Relaxed structures: Fm-3m Ir(111) on R3m NiS(11-20)

11 cells of Ir(111) on 4 of NiS(11-20), with [2-31] along [1-10-4]; the film is strained by +1.9% and −4.3% in the plane and +0.7% along its normal. The learned potential PET-MAD placed the film on the substrate, for up to three pairs of terminations. DFT then relaxed up to 6 Å on each side of the interface, with the rest of the substrate held and the rest of the film rigid, and the same atoms of each slab alone.

The interface (Ir66Ni36S36), relaxed in r2SCAN+rVV10:
138
Lattice="-4.1568 5.4683 0 -8.3137 -5.4683 0 0 0 40.32" pbc="T T F"
S -9.666 -1.843 7.26
S -6.549 -1.843 7.26
S -3.431 -1.843 7.26
S -4.47 3.626 7.26
Ni -8.135 -3.159 7.913
Ni -5.017 -3.159 7.913
Ni -6.057 2.31 7.913
Ni -2.939 2.31 7.913
S -10.778 0.957 8.813
S -7.66 0.957 8.813
S -4.542 0.957 8.813
S -1.425 0.957 8.813
Ni -9.488 -0.825 9.229
Ni -6.37 -0.826 9.229
Ni -3.253 -0.826 9.229
Ni -4.292 4.643 9.229
Ni -8.253 -4.042 10.477
S -11.067 -1.842 10.512
S -7.949 -1.842 10.512
S -4.831 -1.842 10.512
Ni -9.292 1.426 10.477
Ni -6.175 1.426 10.477
Ni -3.057 1.426 10.477
S -5.87 3.626 10.512
Ni -9.393 -0.707 11.724
Ni -6.275 -0.707 11.724
Ni -3.158 -0.707 11.724
Ni -4.197 4.761 11.724
S -10.985 0.92 12.073
S -7.867 0.92 12.073
S -4.75 0.92 12.073
S -1.632 0.92 12.073
S -8.906 -1.814 13.622
S -5.789 -1.814 13.622
S -6.828 3.654 13.622
S -3.71 3.654 13.622
Ni -7.278 -3.454 13.969
Ni -8.317 2.014 13.969
Ni -5.199 2.014 13.969
Ni -2.082 2.014 13.969
S -8.911 -4.579 15.21
Ni -10.403 -1.295 15.185
Ni -7.269 -1.29 15.21
Ni -4.163 -1.306 15.226
S -9.954 0.897 15.228
S -3.721 0.884 15.213
Ni -5.208 4.161 15.204
S -6.857 0.894 15.254
Ni -7.291 -3.433 16.444
Ni -2.081 2.013 16.442
Ni -8.332 2.016 16.503
Ni -5.206 2 16.464
S -8.904 -1.779 16.761
S -5.794 -1.788 16.842
S -6.838 3.647 16.842
S -3.705 3.64 16.767
S -11.039 0.919 18.329
S -1.647 0.895 18.35
S -4.751 0.867 18.36
S -7.904 0.991 18.529
Ni -9.408 -0.666 18.672
Ni -4.181 4.767 18.656
Ni -3.135 -0.752 18.802
Ni -6.319 -0.648 18.878
S -10.984 -1.862 19.698
S -7.965 -1.881 19.688
Ni -8.404 -4.007 19.808
S -5.685 3.68 19.824
S -4.834 -1.801 19.949
Ni -9.588 1.413 19.915
Ni -3.126 1.454 19.863
Ni -6.055 1.57 19.954
Ir -3.639 -0.592 21.615
Ir -8.167 -2.077 21.903
Ir -10.844 -1.591 21.924
Ir -7.342 -4.561 22.024
Ir -5.505 -2.593 22.028
Ir -6.295 -0.077 21.997
Ir -1.719 1.379 21.988
Ir -4.391 1.858 22.021
Ir -5.186 4.345 21.969
Ir -8.91 0.389 22.074
Ir -7.014 2.38 22.103
Ir -8.544 -3.573 24.189
Ir -4.025 -2.073 24.23
Ir -6.67 -1.595 24.213
Ir -9.33 -1.11 24.211
Ir -11.98 -0.599 24.166
Ir -2.164 -0.102 24.155
Ir -4.779 0.388 24.176
Ir -7.424 0.887 24.21
Ir -10.07 1.384 24.238
Ir -2.873 2.392 24.191
Ir -5.524 2.9 24.236
Ir -7.076 -3.088 26.425
Ir -9.719 -2.594 26.422
Ir -2.547 -1.581 26.42
Ir -5.192 -1.087 26.43
Ir -7.834 -0.598 26.428
Ir -10.489 -0.113 26.432
Ir -0.664 0.392 26.415
Ir -3.307 0.895 26.411
Ir -5.942 1.393 26.412
Ir -8.584 1.889 26.421
Ir -4.051 3.383 26.414
Ir -7.478 -4.572 28.641
Ir -5.589 -2.584 28.641
Ir -8.234 -2.087 28.641
Ir -10.879 -1.589 28.641
Ir -3.699 -0.595 28.641
Ir -6.345 -0.098 28.641
Ir -8.99 0.399 28.641
Ir -1.81 1.393 28.641
Ir -4.455 1.89 28.641
Ir -7.1 2.388 28.641
Ir -5.211 4.376 28.641
Ir -8.64 -3.576 30.849
Ir -4.105 -2.085 30.849
Ir -6.751 -1.588 30.849
Ir -9.396 -1.09 30.849
Ir -2.216 -0.096 30.849
Ir -4.861 0.401 30.849
Ir -7.506 0.898 30.849
Ir -10.152 1.395 30.849
Ir -2.972 2.389 30.849
Ir -5.617 2.886 30.849
Ir -3.727 4.875 30.849
Ir -7.16 -3.08 33.031
Ir -9.806 -2.583 33.031
Ir -2.626 -1.588 33.031
Ir -5.271 -1.091 33.031
Ir -7.916 -0.594 33.031
Ir -10.561 -0.097 33.031
Ir -0.736 0.4 33.031
Ir -3.381 0.897 33.031
Ir -6.027 1.395 33.031
Ir -8.672 1.892 33.031
Ir -4.137 3.383 33.031

The strained slab of Fm-3m Ir(111) alone (Ir66), relaxed in r2SCAN+rVV10:
66
Lattice="-4.1568 5.4683 0 -8.3137 -5.4683 0 0 0 25.6" pbc="T T F"
Ir -7.396 -4.556 7.305
Ir -5.506 -2.567 7.305
Ir -8.152 -2.07 7.305
Ir -10.797 -1.573 7.305
Ir -3.617 -0.579 7.305
Ir -6.262 -0.081 7.305
Ir -8.907 0.416 7.305
Ir -1.727 1.41 7.305
Ir -4.373 1.907 7.305
Ir -7.018 2.404 7.305
Ir -5.128 4.393 7.305
Ir -8.563 -3.565 9.482
Ir -4.028 -2.074 9.482
Ir -6.673 -1.577 9.482
Ir -9.319 -1.08 9.482
Ir -11.964 -0.583 9.482
Ir -2.139 -0.086 9.482
Ir -4.784 0.412 9.482
Ir -7.429 0.909 9.482
Ir -10.074 1.406 9.482
Ir -2.894 2.4 9.482
Ir -5.54 2.897 9.482
Ir -7.088 -3.07 11.701
Ir -9.734 -2.573 11.701
Ir -2.554 -1.579 11.701
Ir -5.199 -1.082 11.701
Ir -7.844 -0.584 11.701
Ir -10.489 -0.087 11.701
Ir -0.664 0.41 11.701
Ir -3.309 0.907 11.701
Ir -5.955 1.404 11.701
Ir -8.6 1.901 11.701
Ir -4.065 3.393 11.701
Ir -7.479 -4.557 13.92
Ir -5.59 -2.569 13.92
Ir -8.235 -2.072 13.92
Ir -10.88 -1.574 13.92
Ir -3.7 -0.58 13.92
Ir -6.346 -0.083 13.92
Ir -8.991 0.414 13.92
Ir -1.811 1.408 13.92
Ir -4.456 1.905 13.92
Ir -7.101 2.403 13.92
Ir -5.212 4.391 13.92
Ir -8.641 -3.561 16.129
Ir -4.106 -2.07 16.129
Ir -6.752 -1.573 16.129
Ir -9.397 -1.075 16.129
Ir -2.217 -0.081 16.129
Ir -4.862 0.416 16.129
Ir -7.507 0.913 16.129
Ir -10.153 1.41 16.129
Ir -2.973 2.404 16.129
Ir -5.618 2.901 16.129
Ir -3.728 4.89 16.129
Ir -7.161 -3.065 18.31
Ir -9.806 -2.567 18.31
Ir -2.626 -1.573 18.31
Ir -5.272 -1.076 18.31
Ir -7.917 -0.579 18.31
Ir -10.562 -0.082 18.31
Ir -0.737 0.415 18.31
Ir -3.382 0.912 18.31
Ir -6.028 1.41 18.31
Ir -8.673 1.907 18.31
Ir -4.138 3.398 18.31

The interface (Ir66Ni36S36), relaxed in r2SCAN+rVV10:
138
Lattice="-4.1568 5.4683 0 -8.3137 -5.4683 0 0 0 40.32" pbc="T T F"
S -8.257 -4.561 7.074
S -9.296 0.907 7.074
S -6.178 0.907 7.074
S -3.061 0.907 7.074
Ni -10.892 -0.535 7.834
Ni -7.775 -0.535 7.834
Ni -4.657 -0.535 7.834
Ni -1.539 -0.535 7.834
Ni -6.619 -3.703 8.458
Ni -7.658 1.765 8.458
Ni -4.541 1.765 8.458
Ni -1.423 1.765 8.458
S -9.354 -1.648 8.784
S -6.236 -1.648 8.784
S -3.119 -1.649 8.784
S -4.158 3.82 8.784
S -10.907 0.944 10.472
S -7.789 0.944 10.472
S -4.671 0.944 10.472
S -1.554 0.944 10.472
Ni -9.386 -0.72 10.807
Ni -6.269 -0.72 10.807
Ni -3.151 -0.72 10.807
Ni -4.19 4.749 10.807
Ni -8.317 -4.029 12.04
S -10.985 -1.84 12.04
S -7.867 -1.84 12.04
S -4.75 -1.84 12.04
Ni -9.356 1.44 12.04
Ni -6.239 1.44 12.04
Ni -3.121 1.44 12.04
S -5.789 3.628 12.04
Ni -9.356 -0.72 13.286
Ni -6.239 -0.72 13.286
Ni -3.121 -0.72 13.286
Ni -4.16 4.749 13.286
S -10.985 0.92 13.633
S -7.867 0.92 13.633
S -4.75 0.92 13.633
S -1.632 0.92 13.633
S -8.904 -1.825 15.19
S -5.781 -1.83 15.16
S -6.821 3.649 15.171
S -3.705 3.658 15.204
Ni -7.279 -3.459 15.518
Ni -8.317 2.017 15.521
Ni -5.208 2.034 15.53
Ni -2.087 2.031 15.545
Ni -7.244 -1.301 16.746
Ni -4.151 -1.29 16.734
S -8.94 -4.567 16.81
Ni -10.37 -1.296 16.807
S -9.987 0.865 16.826
S -6.845 0.886 16.78
S -3.741 0.916 16.774
Ni -5.182 4.183 16.786
Ni -7.302 -3.458 18.002
Ni -8.338 2.023 17.991
Ni -5.223 2.048 18.028
Ni -2.127 2.05 18.046
S -5.726 -1.899 18.326
S -8.787 -1.834 18.411
S -6.822 3.706 18.358
S -3.686 3.687 18.455
S -4.992 0.895 19.891
S -1.763 0.896 19.86
S -7.86 1.146 19.927
Ni -3.217 -0.578 20.138
Ni -5.904 -1.008 20.23
Ni -4.293 4.822 20.178
Ni -8.417 -0.87 20.258
S -6.825 -4.462 20.417
Ir -6.329 -2.822 22.022
Ir -2.467 1.158 22.032
Ir -7.773 2.107 21.958
Ir -5.126 1.617 22.051
Ir -9.737 0.11 22.189
Ir -3.338 3.585 22.216
Ir -5.973 4.061 22.189
Ir -8.194 -4.829 22.285
Ir -8.989 -2.351 22.26
Ir -4.472 -0.939 22.29
Ir -7.102 -0.393 22.324
Ir -7.827 -3.361 24.448
Ir -3.302 -1.901 24.397
Ir -8.594 -0.887 24.446
Ir -11.22 -0.393 24.427
Ir -1.393 0.096 24.397
Ir -4.006 0.611 24.373
Ir -6.658 1.121 24.399
Ir -9.32 1.614 24.371
Ir -2.175 2.572 24.396
Ir -4.818 3.062 24.376
Ir -5.963 -1.394 24.453
Ir -6.649 -4.361 26.614
Ir -9.308 -3.873 26.622
Ir -4.767 -2.373 26.617
Ir -10.07 -1.381 26.637
Ir -2.887 -0.383 26.632
Ir -5.517 0.12 26.622
Ir -8.164 0.616 26.608
Ir -3.641 2.098 26.622
Ir -6.275 2.603 26.625
Ir -4.395 4.587 26.622
Ir -7.419 -1.877 26.664
Ir -8.149 -4.861 28.847
Ir -6.259 -2.872 28.847
Ir -8.905 -2.375 28.847
Ir -4.37 -0.884 28.847
Ir -7.015 -0.387 28.847
Ir -9.66 0.11 28.847
Ir -2.48 1.104 28.847
Ir -5.125 1.602 28.847
Ir -7.771 2.099 28.847
Ir -3.236 3.59 28.847
Ir -5.881 4.087 28.847
Ir -7.743 -3.372 31.055
Ir -3.208 -1.88 31.055
Ir -5.853 -1.383 31.055
Ir -8.498 -0.886 31.055
Ir -11.144 -0.389 31.055
Ir -1.319 0.108 31.055
Ir -3.964 0.605 31.055
Ir -6.609 1.103 31.055
Ir -9.254 1.6 31.055
Ir -2.074 2.594 31.055
Ir -4.72 3.091 31.055
Ir -9.222 -3.868 33.237
Ir -4.688 -2.377 33.237
Ir -7.333 -1.88 33.237
Ir -9.978 -1.382 33.237
Ir -2.798 -0.388 33.237
Ir -5.444 0.109 33.237
Ir -8.089 0.606 33.237
Ir -10.734 1.103 33.237
Ir -3.554 2.097 33.237
Ir -6.199 2.595 33.237
Ir -4.31 4.583 33.237

The interface (Ir66Ni36S36), relaxed in r2SCAN+rVV10:
138
Lattice="-4.1568 5.4683 0 -8.3137 -5.4683 0 0 0 40.32" pbc="T T F"
S -11.362 0.676 7.258
S -8.245 0.676 7.258
S -5.127 0.676 7.258
S -2.009 0.676 7.258
Ni -9.838 -0.761 7.891
Ni -6.721 -0.761 7.891
Ni -3.603 -0.761 7.891
Ni -4.642 4.707 7.891
S -8.296 -1.934 8.811
S -5.178 -1.934 8.811
S -6.217 3.534 8.811
S -3.1 3.534 8.811
Ni -8.434 -4.088 9.014
Ni -9.474 1.38 9.014
Ni -6.356 1.38 9.014
Ni -3.238 1.38 9.014
Ni -9.344 -0.667 10.356
Ni -6.226 -0.667 10.356
Ni -3.109 -0.667 10.356
Ni -4.148 4.801 10.356
S -11.011 0.946 10.577
S -7.893 0.946 10.577
S -4.776 0.946 10.577
S -1.658 0.946 10.577
S -8.906 -1.814 12.16
S -5.789 -1.814 12.16
S -6.828 3.654 12.16
S -3.71 3.654 12.16
Ni -7.278 -3.454 12.507
Ni -8.317 2.014 12.507
Ni -5.199 2.014 12.507
Ni -2.082 2.014 12.507
S -8.906 -4.574 13.753
Ni -10.396 -1.295 13.753
Ni -7.278 -1.295 13.753
Ni -4.16 -1.295 13.753
S -9.946 0.894 13.753
S -6.828 0.894 13.753
S -3.71 0.894 13.753
Ni -5.199 4.174 13.753
Ni -7.278 -3.454 15
Ni -8.317 2.014 15
Ni -5.199 2.014 15
Ni -2.082 2.014 15
S -8.911 -1.821 15.337
S -5.787 -1.803 15.328
S -6.817 3.663 15.379
S -3.725 3.666 15.361
S -10.977 0.877 16.865
S -7.874 0.904 16.851
S -1.628 0.928 16.945
S -4.761 0.95 16.909
Ni -9.376 -0.731 17.226
Ni -6.25 -0.695 17.202
Ni -3.077 -0.711 17.323
Ni -4.211 4.779 17.283
S -4.779 -1.863 18.386
S -7.856 -1.832 18.412
Ni -9.329 1.41 18.43
Ni -8.261 -3.996 18.457
S -11.041 -1.812 18.489
Ni -6.257 1.493 18.465
Ni -3.109 1.478 18.506
S -5.895 3.729 18.828
Ni -6.196 -0.781 19.685
Ni -9.274 -0.848 19.772
Ni -4.039 4.757 19.828
Ni -3.479 -0.811 19.865
S -6.682 -4.278 20.02
S -7.828 0.968 20.006
S -4.745 0.989 20.01
S -1.427 1.471 20.186
Ir -9.473 -2.498 21.886
Ir -7.619 -0.546 21.91
Ir -3.057 0.949 21.918
Ir -6.793 -3.004 21.954
Ir -4.97 -1.065 22.02
Ir -10.313 -0.061 21.975
Ir -8.273 1.982 22.024
Ir -6.474 3.918 22.043
Ir -0.482 0.419 22.059
Ir -5.627 1.501 22.086
Ir -3.822 3.462 22.07
Ir -7.248 -4.5 24.212
Ir -5.337 -2.521 24.2
Ir -7.982 -2.016 24.165
Ir -10.617 -1.517 24.21
Ir -3.461 -0.532 24.225
Ir -6.11 -0.041 24.206
Ir -8.753 0.462 24.201
Ir -1.577 1.474 24.237
Ir -6.835 2.453 24.247
Ir -4.966 4.441 24.248
Ir -4.178 1.962 24.265
Ir -8.398 -3.506 26.43
Ir -3.867 -2.024 26.45
Ir -6.512 -1.524 26.434
Ir -9.15 -1.023 26.42
Ir -11.792 -0.52 26.428
Ir -1.974 -0.035 26.432
Ir -4.625 0.455 26.438
Ir -7.274 0.958 26.427
Ir -9.916 1.458 26.42
Ir -2.724 2.457 26.453
Ir -5.368 2.946 26.453
Ir -6.908 -3.011 28.657
Ir -9.553 -2.514 28.657
Ir -2.373 -1.52 28.657
Ir -5.018 -1.023 28.657
Ir -7.664 -0.525 28.657
Ir -10.309 -0.028 28.657
Ir -0.484 0.469 28.657
Ir -3.129 0.966 28.657
Ir -5.774 1.463 28.657
Ir -8.419 1.96 28.657
Ir -3.885 3.451 28.657
Ir -7.314 -4.501 30.865
Ir -5.424 -2.512 30.865
Ir -8.07 -2.015 30.865
Ir -10.715 -1.518 30.865
Ir -3.535 -0.524 30.865
Ir -6.18 -0.027 30.865
Ir -8.825 0.471 30.865
Ir -1.645 1.465 30.865
Ir -4.291 1.962 30.865
Ir -6.936 2.459 30.865
Ir -5.046 4.448 30.865
Ir -8.479 -3.507 33.047
Ir -3.945 -2.016 33.047
Ir -6.59 -1.518 33.047
Ir -9.235 -1.021 33.047
Ir -11.88 -0.524 33.047
Ir -2.055 -0.027 33.047
Ir -4.7 0.47 33.047
Ir -7.346 0.967 33.047
Ir -9.991 1.464 33.047
Ir -2.811 2.458 33.047
Ir -5.456 2.956 33.047
